Relaxed structures from a DFT study of the reaction Al(CH3)3(g) + H* → Al(CH3)2* + CH4(g) (exchange with a surface group; the molecule's C atom bonds to the surface group's H atom, and the rest of the molecule stays on the surface) at a surface Ga atom on H-covered GaN(0001)

They can include metastable forms and reference structures, such as a clean host or a free molecule. Learned potentials proposed many of the starting structures, and made any amorphous part.

A slab (AlB3C3F9Ga48H27N48), relaxed in r2SCAN+rVV10 with the first 45 atoms held:
139
Lattice="11.0051 0 0 -5.5026 9.5307 0 0 0 27.5" pbc="T T F"
F 3.091 1.156 6
F 8.459 2.099 6
F -0.544 3.099 6
F -2.412 4.332 6
F 2.956 5.276 6
F 4.958 6.276 6
F 3.091 7.509 6
F -2.546 8.453 6
F -0.544 9.453 6
B 3.668 0 6.457
B -1.834 3.177 6.457
B 3.668 6.354 6.457
H 9.171 0 6.987
H 0.917 1.588 6.987
H 6.42 1.588 6.987
H 3.668 3.177 6.987
H 0.917 4.765 6.987
H 6.42 4.765 6.987
H -1.834 6.354 6.987
H -4.585 7.942 6.987
H 0.917 7.942 6.987
N 3.668 0 7.997
N 9.171 0 7.997
N 0.917 1.588 7.997
N 6.42 1.588 7.997
N -1.834 3.177 7.997
N 3.668 3.177 7.997
N 0.917 4.765 7.997
N 6.42 4.765 7.997
N -1.834 6.354 7.997
N 3.668 6.354 7.997
N -4.585 7.942 7.997
N 0.917 7.942 7.997
Ga 1.834 0 8.635
Ga 7.337 0 8.635
Ga -0.917 1.588 8.635
Ga 4.586 1.588 8.635
Ga 1.834 3.177 8.635
Ga 7.337 3.177 8.635
Ga -0.917 4.765 8.635
Ga 4.585 4.765 8.635
Ga -3.668 6.354 8.635
Ga 1.834 6.354 8.635
Ga -0.917 7.942 8.635
Ga 4.585 7.942 8.635
N -0.914 1.585 10.58
N 4.587 1.593 10.576
N 1.835 3.176 10.568
N 7.332 3.177 10.581
N -0.916 4.772 10.581
N 4.586 4.761 10.583
N -3.667 6.355 10.567
N 1.829 6.355 10.582
N -0.915 7.937 10.574
N 4.589 7.945 10.58
N -3.673 9.53 10.574
N 1.832 9.529 10.566
Ga 0.921 1.583 11.228
Ga 6.417 1.586 11.226
Ga -1.833 3.179 11.22
Ga 3.669 3.172 11.23
Ga 0.918 4.764 11.222
Ga 6.422 4.77 11.222
Ga -1.833 6.36 11.234
Ga 3.667 6.355 11.223
Ga -4.581 7.944 11.231
Ga 0.91 7.944 11.232
Ga -1.835 9.528 11.22
Ga 3.665 9.529 11.219
N 0.926 1.585 13.164
N 6.418 1.58 13.162
N -1.833 3.181 13.185
N 3.665 3.168 13.172
N 0.92 4.76 13.161
N 6.422 4.775 13.162
N -1.838 6.365 13.17
N 3.667 6.355 13.194
N -4.574 7.943 13.165
N 0.906 7.949 13.167
N -1.834 9.527 13.162
N 3.661 9.528 13.154
Ga 4.587 1.571 13.823
Ga 10.102 1.561 13.786
Ga 1.828 3.173 13.831
Ga 7.307 3.175 13.789
Ga 4.599 4.743 13.788
Ga -0.905 4.799 13.799
Ga 1.798 6.361 13.799
Ga 4.609 7.972 13.798
Ga -3.658 9.528 13.842
Ga 1.832 9.526 13.841
Ga -3.665 6.36 13.853
Ga -0.924 7.95 13.854
N 10.087 1.565 15.743
N 7.317 3.188 15.749
N 4.599 1.583 15.756
N 1.83 3.173 15.764
N -0.896 4.784 15.765
N 4.595 4.751 15.777
N -3.669 6.353 15.768
N 1.805 6.353 15.762
N -0.92 7.941 15.781
N 4.597 7.965 15.76
N -3.673 9.529 15.763
N 1.835 9.526 15.753
Ga -1.831 3.179 16.022
Ga 3.66 6.369 16.028
Ga 3.661 3.148 16.343
Ga 9.14 -0.001 16.508
Ga 0.914 1.574 16.469
Ga 6.435 1.571 16.467
Ga 0.929 4.75 16.512
Ga 6.448 4.792 16.512
Ga -1.846 6.369 16.511
Ga -4.564 7.941 16.504
Ga 0.904 7.966 16.507
Ga -1.842 9.518 16.456
H 0.854 1.607 18.021
H 6.462 1.614 18.021
H 3.683 3.139 18.04
H 9.18 0.012 18.058
H 6.39 4.737 18.063
H 0.959 4.755 18.065
H -1.837 6.315 18.064
H 0.939 7.948 18.061
H 6.408 7.943 18.059
C 3.664 0.281 18.454
H 2.722 0.836 18.598
H 4.622 0.803 18.6
H -1.858 8.933 19.094
Al 3.702 2.359 19.624
H 1.171 2.858 19.859
H 6.168 3.074 19.891
C 2.005 2.636 20.522
C 5.415 2.584 20.509
H 5.832 1.624 20.827
H 1.732 1.754 21.111
H 2.108 3.47 21.223
H 5.27 3.19 21.408

A slab (AlB3C2F9Ga48H23N48), relaxed in r2SCAN+rVV10 with the first 45 atoms held:
134
Lattice="11.0051 0 0 -5.5026 9.5307 0 0 0 27.5" pbc="T T F"
F 3.091 1.156 6
F 8.459 2.099 6
F -0.544 3.099 6
F -2.412 4.332 6
F 2.956 5.276 6
F 4.958 6.276 6
F 3.091 7.509 6
F -2.546 8.453 6
F -0.544 9.453 6
B 3.668 0 6.457
B -1.834 3.177 6.457
B 3.668 6.354 6.457
H 9.171 0 6.987
H 0.917 1.588 6.987
H 6.42 1.588 6.987
H 3.668 3.177 6.987
H 0.917 4.765 6.987
H 6.42 4.765 6.987
H -1.834 6.354 6.987
H -4.585 7.942 6.987
H 0.917 7.942 6.987
N 3.668 0 7.997
N 9.171 0 7.997
N 0.917 1.588 7.997
N 6.42 1.588 7.997
N -1.834 3.177 7.997
N 3.668 3.177 7.997
N 0.917 4.765 7.997
N 6.42 4.765 7.997
N -1.834 6.354 7.997
N 3.668 6.354 7.997
N -4.585 7.942 7.997
N 0.917 7.942 7.997
Ga 1.834 0 8.635
Ga 7.337 0 8.635
Ga -0.917 1.588 8.635
Ga 4.586 1.588 8.635
Ga 1.834 3.177 8.635
Ga 7.337 3.177 8.635
Ga -0.917 4.765 8.635
Ga 4.585 4.765 8.635
Ga -3.668 6.354 8.635
Ga 1.834 6.354 8.635
Ga -0.917 7.942 8.635
Ga 4.585 7.942 8.635
N 4.59 1.59 10.578
N 10.084 1.582 10.58
N 1.835 3.179 10.568
N 7.33 3.178 10.584
N -0.919 4.77 10.58
N 4.591 4.766 10.572
N 1.833 6.359 10.573
N 7.334 6.354 10.568
N -0.913 7.938 10.584
N 4.588 7.946 10.577
N -3.671 9.523 10.58
N 1.835 9.529 10.568
Ga 3.671 0.001 11.223
Ga 0.915 1.582 11.205
Ga 6.422 1.584 11.227
Ga 3.681 3.185 11.216
Ga 9.168 3.177 11.22
Ga 0.918 4.779 11.216
Ga 6.414 4.769 11.238
Ga -1.841 6.356 11.225
Ga 3.671 6.354 11.229
Ga 0.922 7.941 11.234
Ga 6.412 7.937 11.236
Ga 3.667 9.521 11.236
N 0.914 1.58 13.141
N 3.682 3.19 13.144
N 3.671 0.002 13.195
N 6.424 1.58 13.165
N -1.835 3.177 13.193
N 0.921 4.786 13.15
N 6.411 4.775 13.174
N -1.846 6.355 13.166
N 3.672 6.352 13.172
N 0.928 7.944 13.172
N 6.41 7.93 13.174
N 3.662 9.516 13.174
Ga 1.844 3.182 13.743
Ga 4.599 1.627 13.802
Ga 10.095 1.554 13.782
Ga 7.298 3.181 13.799
Ga -0.903 4.793 13.783
Ga 1.854 6.365 13.844
Ga -0.895 7.915 13.801
Ga -3.697 9.517 13.783
Ga 4.579 4.773 13.868
Ga 7.328 6.352 13.863
Ga 4.579 7.929 13.869
Ga 1.835 9.528 13.861
N 1.831 3.18 15.634
N 1.815 0.007 15.767
N -0.9 1.57 15.766
N 4.6 1.619 15.772
N 7.315 3.169 15.759
N -0.91 4.786 15.772
N 4.587 4.752 15.792
N -3.67 6.355 15.779
N 1.834 6.358 15.782
N -0.913 7.921 15.762
N 4.585 7.939 15.789
N 1.837 9.527 15.778
Ga 3.68 0.005 16.028
Ga 9.161 3.175 16.026
Ga 0.945 1.634 16.329
Ga 0.954 4.75 16.312
Ga 6.438 1.564 16.521
Ga 3.648 3.197 16.529
Ga 6.411 4.777 16.515
Ga 3.68 6.346 16.55
Ga -1.87 6.366 16.525
Ga 0.931 7.947 16.516
Ga 6.4 7.918 16.519
Ga 3.656 9.498 16.519
H 1.112 1.886 17.986
H 1.077 4.44 17.976
H 9.202 0.101 18.066
H 6.396 1.612 18.071
H 6.482 4.717 18.066
H -1.785 6.334 18.073
H 0.861 7.947 18.066
H -4.524 8.013 18.068
C 3.643 6.339 18.524
Al 2.249 3.211 18.589
H 4.283 5.549 18.923
H 2.627 6.213 18.905
H 4.013 7.289 18.912
C 2.055 3.199 20.523
H 1.01 3.137 20.829
H 2.479 4.112 20.948
H 2.586 2.351 20.963
